Relaxed structures from a DFT study of Mg on Al's site next to interstitial H in AlN (P63mc)

They can include metastable forms and reference structures, such as a clean host or a free molecule. Learned potentials proposed many of the starting structures, and made any amorphous part.

A periodic cell (Al149HMgN150, charge +1, net moment 1 μB), relaxed in DD-r2SCAN (23.6% exact exchange):
301
Lattice="15.468 0 0 -7.734 13.3956 0 0 0 14.8518" pbc="T T T"
Al 0.001 1.787 0.001
Al 3.093 1.786 0.002
Al 6.186 1.78 0.005
Al 9.281 1.778 0.006
Al 12.375 1.784 0.003
Al -1.544 4.465 0.001
Al 1.546 4.465 0.002
Al 4.636 4.463 0.008
Al 7.735 4.453 0.02
Al 10.832 4.457 0.01
Al -3.085 7.149 0.004
Al 0 7.145 0
Al 3.088 7.147 0.005
Al 9.284 7.147 0.013
Al 6.177 7.152 0.02
Al -4.632 9.829 0.004
Al -1.546 9.825 -0.001
Al 1.544 9.824 0.001
Al 4.633 9.829 0.006
Al 7.728 9.832 0.01
Al -6.187 12.506 0.001
Al -3.093 12.503 0
Al -0.001 12.5 0.001
Al 3.091 12.502 0.002
Al 6.185 12.506 0.003
N 0 1.787 1.89
N 3.094 1.787 1.891
N 6.187 1.785 1.893
N 9.28 1.784 1.892
N 12.374 1.786 1.891
N -1.546 4.465 1.89
N 1.547 4.466 1.891
N 4.64 4.465 1.894
N 7.734 4.468 1.905
N 10.829 4.467 1.895
N -3.096 7.144 1.891
N -0.001 7.145 1.889
N 3.093 7.145 1.893
N 6.19 7.144 1.905
N 9.28 7.144 1.898
N -4.642 9.823 1.891
N -1.548 9.823 1.889
N 1.545 9.823 1.89
N 4.638 9.825 1.892
N 7.736 9.824 1.895
N -6.187 12.504 1.89
N -3.094 12.502 1.889
N -0.001 12.502 1.89
N 3.092 12.502 1.891
N 6.186 12.503 1.891
Al 1.546 0.894 2.475
Al 4.638 0.891 2.475
Al 7.734 0.89 2.476
Al 10.829 0.891 2.476
Al 13.922 0.894 2.475
Al 0 3.572 2.475
Al 3.09 3.571 2.477
Al 6.182 3.568 2.478
Al 9.285 3.567 2.476
Al 12.379 3.57 2.476
Al 4.634 6.25 2.478
Al -1.545 6.25 2.475
Al 1.544 6.251 2.475
Al 7.737 6.253 2.492
Al 10.831 6.251 2.482
Al -3.093 8.932 2.476
Al -0.002 8.931 2.475
Al 3.09 8.933 2.476
Al 6.184 8.938 2.476
Al 9.282 8.934 2.482
Al -4.641 11.612 2.475
Al -1.548 11.609 2.475
Al 1.545 11.609 2.475
Al 4.639 11.612 2.476
Al 7.734 11.615 2.476
N 1.547 0.894 4.366
N 4.638 0.892 4.365
N 7.734 0.891 4.366
N 10.828 0.892 4.365
N 13.922 0.894 4.364
N 0 3.572 4.366
N 3.093 3.572 4.368
N 6.183 3.568 4.367
N 9.285 3.567 4.363
N 12.377 3.571 4.364
N -1.547 6.25 4.364
N 1.544 6.251 4.365
N 4.634 6.25 4.367
N 7.739 6.255 4.395
N 10.829 6.252 4.374
N -3.095 8.93 4.365
N -0.002 8.93 4.365
N 3.091 8.932 4.366
N 6.184 8.937 4.363
N 9.281 8.932 4.374
N -4.642 11.611 4.364
N -1.548 11.609 4.365
N 1.545 11.609 4.365
N 4.639 11.611 4.365
N 7.734 11.613 4.364
Al 0 1.786 4.949
Al 3.092 1.785 4.949
Al 6.185 1.778 4.946
Al 9.282 1.779 4.949
Al 12.376 1.784 4.948
Al 7.735 4.447 4.932
Al 1.545 4.465 4.949
Al 4.637 4.464 4.948
Al 10.832 4.46 4.947
Al -0.002 7.145 4.948
Al 3.085 7.147 4.946
Al 6.172 7.156 4.932
Al 1.543 9.824 4.949
Al 4.635 9.829 4.949
Al 7.731 9.831 4.947
Al -3.094 12.501 4.948
Al -0.002 12.5 4.949
Al 3.091 12.502 4.948
Al 6.186 12.505 4.948
Al -1.545 4.465 4.95
Al -3.087 7.146 4.95
Al 9.298 7.155 4.958
Al -4.636 9.829 4.95
Al -1.547 9.824 4.95
Al -6.187 12.505 4.95
N 0 1.787 6.84
N 3.094 1.787 6.841
N 6.187 1.777 6.838
N 9.28 1.781 6.841
N 12.374 1.782 6.837
N -1.546 4.465 6.841
N 1.548 4.466 6.841
N 4.643 4.467 6.845
N 7.734 4.45 6.826
N 10.829 4.454 6.835
N -3.086 7.146 6.838
N 0 7.146 6.839
N 3.085 7.149 6.838
N 6.174 7.153 6.826
N -4.635 9.83 6.838
N -1.548 9.823 6.841
N 1.543 9.824 6.84
N 4.635 9.826 6.841
N 7.725 9.831 6.835
N -6.188 12.504 6.841
N -3.093 12.503 6.839
N -0.002 12.5 6.84
N 3.09 12.501 6.839
N 6.183 12.505 6.837
N 9.296 7.153 6.88
Al 7.734 6.252 7.271
Al 1.546 0.895 7.424
Al 4.636 0.888 7.422
Al 7.735 0.886 7.423
Al 10.83 0.889 7.421
Al 13.922 0.894 7.423
Al 0 3.571 7.424
Al 3.09 3.571 7.424
Al 6.182 3.552 7.407
Al 9.289 3.562 7.416
Al 12.381 3.564 7.424
Al 10.861 6.232 7.433
Al -1.541 6.25 7.427
Al 1.54 6.251 7.422
Al 4.62 6.258 7.407
Al -3.094 8.931 7.426
Al -0.003 8.93 7.424
Al 3.087 8.936 7.423
Al 6.182 8.943 7.416
Al 9.28 8.97 7.433
Al -4.639 11.616 7.427
Al -1.549 11.608 7.424
Al 1.545 11.609 7.423
Al 4.638 11.615 7.421
Al 7.729 11.621 7.424
H 6.667 5.636 8.934
N 7.513 6.124 9.231
N 1.547 0.898 9.315
N 4.637 0.893 9.314
N 7.734 0.891 9.317
N 10.832 0.886 9.314
N 13.923 0.895 9.314
N 12.393 3.547 9.315
N 0.004 3.571 9.315
N 3.092 3.572 9.317
N 6.184 3.563 9.316
N 9.298 3.553 9.317
N -1.531 6.249 9.317
N 1.545 6.249 9.314
N 10.909 6.178 9.305
N 4.631 6.254 9.316
N -3.1 8.927 9.319
N -0.002 8.93 9.316
N 3.091 8.932 9.317
N 6.178 8.956 9.317
N 9.257 9.038 9.305
N -4.635 11.625 9.317
N -1.548 11.609 9.316
N 1.545 11.609 9.315
N 4.636 11.618 9.314
N 7.721 11.639 9.315
Mg 9.234 7.118 9.727
Al 0 1.787 9.899
Al 3.091 1.784 9.9
Al 6.179 1.766 9.899
Al 9.292 1.76 9.902
Al 12.381 1.774 9.901
Al 10.861 4.438 9.9
Al -1.541 4.462 9.897
Al 1.543 4.464 9.9
Al 4.622 4.455 9.911
Al -3.084 7.134 9.894
Al 0.001 7.146 9.9
Al 3.071 7.148 9.899
Al -4.645 9.837 9.894
Al -1.551 9.822 9.898
Al 1.54 9.825 9.9
Al 4.623 9.847 9.902
Al 7.727 9.867 9.9
Al -6.188 12.51 9.897
Al -3.092 12.504 9.9
Al -0.002 12.497 9.9
Al 3.089 12.501 9.9
Al 6.18 12.516 9.901
Al 7.76 4.333 9.952
Al 6.085 7.234 9.952
N 0 1.787 11.791
N 3.095 1.788 11.791
N 6.187 1.785 11.79
N 9.281 1.783 11.793
N 12.374 1.779 11.793
N 10.833 4.448 11.797
N -1.546 4.464 11.791
N 1.549 4.467 11.791
N 4.643 4.467 11.798
N 7.737 4.452 11.806
N -3.085 7.144 11.792
N 0.004 7.146 11.791
N 3.092 7.146 11.79
N 6.177 7.154 11.806
N -4.637 9.831 11.792
N -1.548 9.823 11.791
N 1.545 9.824 11.791
N 4.637 9.825 11.793
N 7.722 9.837 11.797
N -6.188 12.505 11.791
N -3.09 12.506 11.791
N -0.001 12.502 11.791
N 3.09 12.501 11.791
N 6.181 12.507 11.793
N 9.272 7.14 11.976
Al 1.546 0.896 12.376
Al 4.638 0.891 12.378
Al 7.734 0.887 12.378
Al 10.83 0.887 12.38
Al 13.922 0.894 12.379
Al 0.002 3.571 12.376
Al 3.088 3.569 12.38
Al 6.173 3.555 12.392
Al 9.297 3.556 12.398
Al 12.387 3.558 12.38
Al -1.535 6.25 12.375
Al 4.618 6.249 12.392
Al 7.661 6.21 12.414
Al 10.895 6.211 12.387
Al 1.544 6.251 12.378
Al -3.091 8.933 12.375
Al -0.001 8.932 12.376
Al 3.088 8.934 12.378
Al 6.181 8.953 12.398
Al 9.279 9.009 12.387
Al -4.636 11.622 12.375
Al -1.547 11.609 12.376
Al 1.544 11.609 12.377
Al 4.636 11.615 12.38
Al 7.728 11.629 12.38
N 1.547 0.895 14.266
N 4.64 0.895 14.267
N 7.733 0.893 14.268
N 10.827 0.893 14.268
N 13.922 0.894 14.268
N 0.001 3.573 14.266
N 3.095 3.573 14.268
N 6.189 3.573 14.275
N 9.281 3.571 14.279
N 12.375 3.571 14.269
N 10.825 6.25 14.269
N -1.547 6.251 14.266
N 1.548 6.251 14.267
N 4.642 6.253 14.275
N 7.732 6.251 14.28
N -3.095 8.93 14.266
N -0.001 8.93 14.266
N 3.093 8.93 14.268
N 6.185 8.932 14.279
N 9.278 8.93 14.269
N -4.641 11.61 14.266
N -1.548 11.61 14.266
N 1.546 11.609 14.267
N 4.639 11.61 14.268
N 7.733 11.612 14.269

A periodic cell (Al149HMgN150), relaxed in DD-r2SCAN (23.6% exact exchange):
301
Lattice="15.468 0 0 -7.734 13.3956 0 0 0 14.8518" pbc="T T T"
Al 0 1.787 0
Al 3.092 1.785 0.002
Al 6.185 1.781 0.005
Al 9.28 1.782 0.005
Al 12.375 1.785 0.001
Al 1.545 4.465 0.002
Al 4.637 4.464 0.008
Al 7.731 4.46 0.018
Al 10.832 4.464 0.006
Al 3.088 7.146 0.005
Al 6.18 7.145 0.018
Al 1.543 9.823 0
Al 4.636 9.826 0.004
Al 7.735 9.829 0.006
Al -0.002 12.5 0
Al 3.092 12.502 0.002
Al 6.186 12.504 0.001
N 0 1.787 1.891
N 3.093 1.787 1.893
N 6.186 1.784 1.895
N 9.28 1.782 1.893
N 12.374 1.784 1.891
N -1.545 4.465 1.889
N 1.547 4.465 1.893
N 4.638 4.465 1.897
N 7.732 4.462 1.907
N 10.829 4.462 1.895
N -3.091 7.145 1.89
N 0 7.145 1.889
N 3.091 7.146 1.895
N 6.183 7.146 1.907
N 9.28 7.144 1.889
N -4.639 9.826 1.89
N -1.546 9.824 1.887
N 1.545 9.824 1.891
N 4.636 9.826 1.893
N 7.731 9.827 1.895
N -6.187 12.505 1.889
N -3.093 12.503 1.889
N -0.001 12.502 1.891
N 3.092 12.502 1.892
N 6.185 12.504 1.891
Al 1.546 0.893 2.475
Al 4.638 0.891 2.476
Al 7.734 0.89 2.477
Al 10.828 0.892 2.476
Al 13.921 0.894 2.475
Al -0.001 3.572 2.475
Al 3.091 3.571 2.478
Al 6.183 3.568 2.478
Al 9.285 3.567 2.474
Al 12.378 3.571 2.474
Al -1.546 6.251 2.472
Al 1.543 6.251 2.476
Al 4.635 6.251 2.478
Al 7.737 6.254 2.476
Al 10.829 6.252 2.467
Al -3.093 8.931 2.47
Al -0.002 8.931 2.474
Al 3.091 8.933 2.477
Al 6.184 8.937 2.474
Al 9.282 8.932 2.467
Al -4.641 11.611 2.472
Al -1.548 11.608 2.474
Al 1.545 11.609 2.475
Al 4.639 11.612 2.476
Al 7.734 11.614 2.474
N 1.547 0.895 4.366
N 4.639 0.893 4.366
N 7.734 0.891 4.367
N 10.829 0.892 4.366
N 13.922 0.894 4.365
N 0.001 3.572 4.366
N 3.093 3.573 4.37
N 6.183 3.568 4.368
N 9.284 3.566 4.361
N 12.379 3.57 4.362
N -1.543 6.25 4.361
N 1.545 6.251 4.366
N 4.634 6.25 4.368
N 7.738 6.254 4.38
N 10.832 6.251 4.359
N -3.091 8.932 4.358
N 0 8.931 4.365
N 3.092 8.932 4.367
N 6.183 8.937 4.361
N 9.282 8.935 4.359
N -4.641 11.614 4.361
N -1.547 11.61 4.365
N 1.546 11.61 4.366
N 4.639 11.612 4.366
N 7.734 11.615 4.362
Al 6.186 1.78 4.948
Al 9.283 1.782 4.95
Al 12.376 1.786 4.949
Al -1.546 4.466 4.95
Al 7.737 4.453 4.929
Al 10.832 4.463 4.941
Al -3.088 7.147 4.942
Al -0.002 7.145 4.949
Al 3.087 7.147 4.948
Al 6.178 7.154 4.929
Al 9.298 7.155 4.941
Al -4.636 9.828 4.942
Al -1.548 9.823 4.95
Al 4.638 9.828 4.95
Al 7.733 9.829 4.941
Al -6.187 12.504 4.95
Al -3.094 12.501 4.949
Al 6.187 12.505 4.949
Al 0 1.787 4.95
Al 3.093 1.785 4.951
Al 1.545 4.466 4.951
Al 4.639 4.465 4.951
Al 1.544 9.824 4.951
Al -0.001 12.5 4.951
Al 3.093 12.503 4.95
N 0.001 1.787 6.841
N 3.095 1.788 6.843
N 6.188 1.78 6.84
N 9.281 1.782 6.842
N 12.375 1.783 6.838
N -1.545 4.466 6.841
N 1.549 4.466 6.843
N 4.645 4.468 6.847
N 7.737 4.456 6.822
N 10.83 4.454 6.824
N -3.082 7.149 6.825
N 0.002 7.146 6.839
N 3.088 7.149 6.84
N 6.181 7.152 6.822
N 9.301 7.157 6.845
N -4.631 9.832 6.825
N -1.546 9.824 6.84
N 1.545 9.824 6.842
N 4.637 9.826 6.842
N 7.725 9.832 6.824
N -6.187 12.504 6.841
N -3.092 12.504 6.839
N -0.001 12.501 6.842
N 3.091 12.502 6.841
N 6.185 12.506 6.838
Al 7.753 6.263 7.285
Al 1.547 0.893 7.426
Al 4.638 0.889 7.425
Al 7.736 0.888 7.426
Al 10.831 0.891 7.424
Al 13.922 0.894 7.426
Al 0 3.572 7.426
Al 3.093 3.572 7.427
Al 6.189 3.557 7.412
Al 9.29 3.569 7.417
Al 12.377 3.569 7.426
Al 10.857 6.238 7.429
Al -1.545 6.253 7.427
Al 1.542 6.252 7.425
Al 4.628 6.261 7.412
Al -3.096 8.929 7.423
Al -0.003 8.931 7.426
Al 3.09 8.936 7.426
Al 6.189 8.941 7.417
Al 9.284 8.963 7.429
Al -4.639 11.611 7.427
Al -1.549 11.608 7.426
Al 1.546 11.609 7.426
Al 4.64 11.614 7.424
Al 7.732 11.614 7.426
H 6.675 5.641 8.911
N 7.517 6.127 9.222
N 1.548 0.898 9.316
N 4.64 0.894 9.316
N 7.735 0.892 9.319
N 10.832 0.887 9.316
N 13.923 0.895 9.316
N 12.391 3.548 9.315
N 0.005 3.571 9.316
N 3.094 3.573 9.319
N 6.189 3.566 9.319
N 9.297 3.556 9.316
N 10.916 6.179 9.274
N -1.529 6.25 9.316
N 1.547 6.251 9.316
N 4.635 6.256 9.319
N -3.099 8.928 9.314
N -0.001 8.931 9.317
N 3.093 8.932 9.319
N 6.181 8.953 9.316
N 9.262 9.044 9.274
N -4.633 11.627 9.316
N -1.547 11.609 9.317
N 1.546 11.609 9.317
N 4.637 11.617 9.316
N 7.721 11.637 9.315
Al 0 1.787 9.901
Al 3.092 1.784 9.902
Al 6.182 1.772 9.903
Al 9.292 1.768 9.904
Al 12.38 1.778 9.904
Al -1.544 4.465 9.898
Al 1.544 4.465 9.902
Al 4.628 4.459 9.914
Al 10.859 4.458 9.9
Al -3.096 7.129 9.893
Al 0 7.145 9.902
Al 3.078 7.147 9.903
Mg 9.272 7.14 9.87
Al -4.656 9.83 9.893
Al -1.556 9.819 9.899
Al 1.541 9.825 9.902
Al 4.63 9.843 9.904
Al 7.742 9.855 9.9
Al -6.187 12.506 9.898
Al -3.093 12.503 9.902
Al -0.002 12.498 9.902
Al 3.091 12.501 9.903
Al 6.183 12.512 9.904
Al 7.766 4.355 9.962
Al 6.107 7.228 9.962
N 0 1.787 11.793
N 3.094 1.787 11.793
N 6.186 1.786 11.794
N 9.28 1.784 11.795
N 12.374 1.782 11.796
N -1.546 4.464 11.791
N 1.548 4.466 11.793
N 4.641 4.466 11.8
N 7.736 4.457 11.815
N 10.829 4.456 11.797
N -3.098 7.14 11.792
N 0 7.144 11.794
N 3.093 7.144 11.794
N 6.18 7.151 11.815
N -4.647 9.822 11.792
N -1.55 9.822 11.791
N 1.545 9.823 11.793
N 4.638 9.825 11.795
N 7.727 9.83 11.797
N -6.188 12.505 11.791
N -3.094 12.503 11.794
N -0.002 12.502 11.793
N 3.091 12.501 11.793
N 6.183 12.505 11.796
N 9.257 7.131 11.895
Al 1.546 0.893 12.376
Al 4.638 0.89 12.379
Al 7.733 0.89 12.379
Al 10.829 0.891 12.38
Al 13.922 0.894 12.379
Al -0.001 3.572 12.376
Al 3.09 3.57 12.382
Al 6.181 3.565 12.394
Al 9.295 3.567 12.396
Al 12.377 3.571 12.378
Al -1.553 6.252 12.373
Al 1.542 6.251 12.379
Al 4.631 6.25 12.394
Al 7.735 6.252 12.417
Al 10.813 6.252 12.381
Al -3.102 8.926 12.37
Al -0.005 8.93 12.376
Al 3.09 8.932 12.379
Al 6.189 8.946 12.396
Al 9.274 8.918 12.381
Al -4.644 11.605 12.373
Al -1.55 11.606 12.376
Al 1.544 11.609 12.378
Al 4.639 11.613 12.38
Al 7.733 11.613 12.378
N 1.547 0.895 14.267
N 4.639 0.893 14.269
N 7.733 0.892 14.269
N 10.827 0.892 14.27
N 13.922 0.894 14.269
N 0.001 3.572 14.267
N 3.093 3.572 14.271
N 6.184 3.568 14.279
N 9.28 3.57 14.281
N 12.376 3.569 14.27
N 7.715 6.241 14.301
N 10.834 6.244 14.282
N -1.545 6.25 14.266
N 1.546 6.251 14.269
N 4.635 6.251 14.279
N -3.096 8.93 14.265
N -0.001 8.931 14.267
N 3.091 8.93 14.269
N 6.184 8.931 14.281
N 9.277 8.941 14.282
N -4.641 11.612 14.266
N -1.548 11.609 14.267
N 1.545 11.609 14.268
N 4.638 11.61 14.27
N 7.732 11.614 14.27
Al -1.546 4.465 14.85
Al -3.093 7.143 14.85
Al -0.002 7.145 14.85
Al 9.28 7.144 14.837
Al -4.642 9.825 14.85
Al -1.55 9.822 14.848
Al -6.187 12.504 14.85
Al -3.095 12.501 14.85

A periodic cell (Al149HMgN150, charge -2), relaxed in DD-r2SCAN (23.6% exact exchange):
301
Lattice="15.468 0 0 -7.734 13.3956 0 0 0 14.8518" pbc="T T T"
Al 0 1.786 0.003
Al 3.094 1.79 0.004
Al 6.196 1.759 -0.001
Al 9.266 1.764 0.003
Al 12.373 1.789 0.004
Al -1.55 4.464 0.004
Al 1.548 4.464 0.003
Al 4.639 4.466 0
Al 7.732 4.461 0.002
Al 10.824 4.466 0
Al 6.181 7.147 0.002
Al 9.283 7.147 0.002
Al -3.083 7.167 0.003
Al 3.075 7.167 0.002
Al -4.613 9.828 -0.001
Al 4.611 9.827 0.002
Al 7.732 9.824 0
Al 1.412 9.901 0.04
Al -6.191 12.499 0.004
Al 6.189 12.501 0.003
Al -1.429 9.879 0.05
Al 0.011 12.372 0.05
H -0.005 10.719 0.617
N -3.207 12.568 1.846
N -0.003 1.787 1.893
N 3.079 1.81 1.893
N 6.183 1.797 1.894
N 9.3 1.821 1.894
N 12.378 1.789 1.895
N -1.547 4.46 1.895
N 1.547 4.462 1.894
N 4.639 4.469 1.892
N 7.732 4.471 1.895
N 10.826 4.465 1.892
N -3.115 7.109 1.894
N 0.014 7.116 1.89
N 3.1 7.136 1.897
N 6.187 7.144 1.894
N 9.274 7.143 1.895
N -1.576 9.66 1.905
N -4.653 9.821 1.894
N 4.65 9.821 1.897
N 7.73 9.822 1.892
N -6.215 12.503 1.893
N 3.125 12.504 1.89
N 6.189 12.503 1.894
N 0.126 12.609 1.905
N 1.58 9.804 1.955
Al 1.548 0.892 2.47
Al 4.629 0.89 2.465
Al 7.751 0.916 2.478
Al 10.823 0.891 2.468
Al 13.92 0.892 2.474
Al 0 3.573 2.474
Al 3.092 3.577 2.477
Al 6.184 3.57 2.473
Al 9.283 3.582 2.476
Al 12.372 3.573 2.474
Al 1.55 6.248 2.475
Al 10.82 6.244 2.476
Al -1.548 6.256 2.468
Al 4.64 6.25 2.474
Al 7.731 6.253 2.477
Al -3.105 8.903 2.478
Al -0.008 8.92 2.482
Al 3.104 8.924 2.484
Al 6.188 8.93 2.474
Al 9.28 8.933 2.473
Al -4.644 11.621 2.465
Mg -1.533 11.601 2.455
Al 1.552 11.621 2.482
Al 4.644 11.607 2.475
Al 7.728 11.608 2.477
N 1.544 0.894 4.366
N 4.636 0.9 4.369
N 7.736 0.914 4.383
N 10.829 0.896 4.367
N 13.921 0.893 4.368
N -0.001 3.571 4.368
N 3.093 3.576 4.37
N 6.185 3.578 4.368
N 9.281 3.58 4.371
N 12.372 3.573 4.368
N -1.549 6.247 4.367
N 1.55 6.246 4.371
N 4.643 6.249 4.369
N 10.82 6.246 4.371
N 7.732 6.252 4.37
N -3.111 8.917 4.383
N 0.004 8.917 4.386
N 3.108 8.921 4.382
N 6.19 8.928 4.369
N 9.274 8.928 4.368
N -4.649 11.61 4.369
N 1.56 11.612 4.386
N 4.646 11.608 4.371
N 7.73 11.607 4.37
N -1.549 11.61 4.505
Al 0 1.785 4.948
Al 3.095 1.785 4.946
Al 6.185 1.785 4.946
Al 9.28 1.79 4.95
Al 12.373 1.786 4.946
Al -1.548 4.466 4.946
Al 1.547 4.464 4.95
Al -3.098 7.142 4.949
Al 0 7.142 4.949
Al -4.641 9.825 4.946
Al -1.552 9.826 4.945
Al 1.547 9.823 4.937
Al -6.186 12.501 4.946
Al -0.005 12.505 4.945
Al 3.095 12.503 4.949
Al 6.187 12.502 4.95
Al 4.641 4.465 4.951
Al 7.732 4.465 4.951
Al 10.826 4.466 4.953
Al 3.095 7.141 4.951
Al 6.186 7.144 4.952
Al 9.279 7.145 4.951
Al 4.643 9.822 4.952
Al 7.734 9.822 4.951
Al -3.089 12.499 4.953
N -0.002 1.787 6.84
N 3.087 1.791 6.84
N 6.184 1.792 6.842
N 9.286 1.794 6.842
N 12.376 1.788 6.839
N -1.548 4.461 6.839
N 1.545 4.462 6.841
N 4.64 4.467 6.844
N 7.733 4.467 6.845
N 10.827 4.465 6.845
N -3.099 7.135 6.842
N 0.001 7.133 6.842
N 3.096 7.14 6.842
N 6.186 7.144 6.845
N 9.278 7.144 6.845
N -4.647 9.823 6.842
N 1.55 9.821 6.837
N 4.645 9.823 6.843
N 7.732 9.823 6.844
N -6.195 12.504 6.84
N 3.104 12.507 6.842
N 6.189 12.505 6.841
N -1.551 9.802 6.851
N -3.116 12.515 6.855
N 0.016 12.516 6.851
Al 1.546 0.893 7.422
Al 4.637 0.897 7.422
Al 7.735 0.897 7.419
Al 10.827 0.896 7.421
Al 13.92 0.894 7.424
Al -0.002 3.572 7.424
Al 3.092 3.573 7.425
Al 6.186 3.571 7.427
Al 9.28 3.573 7.429
Al 12.373 3.572 7.425
Al -1.55 6.249 7.421
Al 1.548 6.249 7.423
Al 4.639 6.251 7.43
Al 7.733 6.252 7.429
Al 10.826 6.251 7.429
Al -3.097 8.927 7.419
Al -0.001 8.927 7.413
Al 3.093 8.93 7.417
Al 6.186 8.931 7.43
Al 9.28 8.931 7.427
Al -4.646 11.61 7.422
Al -1.548 11.61 7.376
Al 1.549 11.611 7.413
Al 4.643 11.609 7.423
Al 7.733 11.61 7.425
N 1.544 0.894 9.312
N 4.638 0.903 9.31
N 7.734 0.901 9.307
N 10.828 0.9 9.308
N 13.92 0.894 9.315
N -0.002 3.572 9.315
N 3.093 3.574 9.315
N 6.186 3.576 9.318
N 9.279 3.574 9.319
N 12.373 3.573 9.316
N -1.553 6.247 9.308
N 1.551 6.248 9.31
N 4.64 6.252 9.321
N 7.732 6.252 9.32
N 10.824 6.251 9.319
N -3.101 8.926 9.307
N 0.002 8.924 9.302
N 3.097 8.928 9.305
N 6.186 8.93 9.321
N 9.276 8.929 9.318
N -4.651 11.606 9.31
N -1.551 11.611 9.283
N 1.552 11.61 9.302
N 4.645 11.607 9.31
N 7.731 11.608 9.315
Al -0.001 1.786 9.902
Al 3.093 1.787 9.899
Al 6.189 1.785 9.901
Al 9.277 1.784 9.903
Al 12.372 1.787 9.902
Al -1.549 4.466 9.902
Al 1.546 4.466 9.901
Al 4.639 4.466 9.905
Al 7.732 4.465 9.906
Al 10.826 4.466 9.905
Al -3.094 7.148 9.903
Al -0.002 7.14 9.884
Al 3.091 7.149 9.906
Al 6.185 7.145 9.907
Al 9.28 7.145 9.906
Al -4.639 9.822 9.901
Al -1.549 9.828 9.877
Al 1.546 9.823 9.884
Al 4.634 9.823 9.906
Al 7.733 9.823 9.905
Al -6.189 12.502 9.899
Al -3.095 12.503 9.875
Al -0.006 12.501 9.877
Al 3.096 12.506 9.884
Al 6.186 12.502 9.901
N -0.002 1.787 11.791
N 3.087 1.79 11.785
N 6.189 1.786 11.787
N 9.278 1.783 11.791
N 12.375 1.789 11.79
N -1.549 4.462 11.79
N 1.546 4.463 11.789
N 4.639 4.467 11.795
N 7.732 4.466 11.794
N 10.825 4.466 11.795
N -3.093 7.147 11.791
N -0.002 7.123 11.759
N 6.185 7.145 11.796
N 9.279 7.145 11.794
N 3.089 7.151 11.795
N -4.64 9.821 11.787
N -1.547 9.827 11.757
N 1.545 9.824 11.758
N 4.632 9.823 11.795
N 7.731 9.822 11.795
N -6.195 12.505 11.785
N -3.111 12.512 11.754
N -0.004 12.501 11.757
N 3.11 12.514 11.759
N 6.188 12.504 11.789
Al -0.003 8.918 12.344
Al 1.556 11.617 12.344
Al 1.547 0.892 12.378
Al 4.639 0.891 12.369
Al 7.731 0.871 12.394
Al 10.825 0.89 12.377
Al 13.919 0.893 12.378
Al -0.001 3.573 12.378
Al 3.092 3.572 12.379
Al 6.187 3.565 12.383
Al 9.278 3.566 12.382
Al 12.373 3.573 12.38
Al -1.546 6.254 12.377
Al 1.541 6.253 12.377
Al 4.633 6.256 12.384
Al 7.732 6.252 12.382
Al 10.831 6.256 12.382
Al -3.076 8.943 12.394
Al 3.069 8.944 12.404
Al 6.179 8.934 12.384
Al 9.286 8.934 12.383
Al -4.64 11.611 12.369
Al -1.562 11.618 12.359
Al 4.636 11.613 12.376
Al 7.733 11.611 12.379
N 4.626 0.917 14.248
N 0.005 8.839 14.182
N -4.669 11.609 14.248
N -1.628 11.656 14.205
N 1.628 11.65 14.182
N 1.543 0.895 14.268
N 7.733 0.864 14.269
N 10.838 0.906 14.266
N 13.922 0.895 14.269
N -0.001 3.57 14.269
N 3.091 3.575 14.266
N 6.187 3.569 14.271
N 9.278 3.569 14.268
N 12.373 3.572 14.269
N -1.553 6.235 14.266
N 1.551 6.234 14.264
N 4.633 6.257 14.272
N 7.731 6.252 14.271
N 10.828 6.254 14.268
N -3.069 8.945 14.269
N 6.178 8.933 14.272
N 9.282 8.932 14.271
N 3.055 8.952 14.288
N 4.657 11.613 14.264
N 7.73 11.609 14.266
Al 0 7.131 14.844
Al -3.124 12.52 14.847
Al 3.105 12.509 14.844
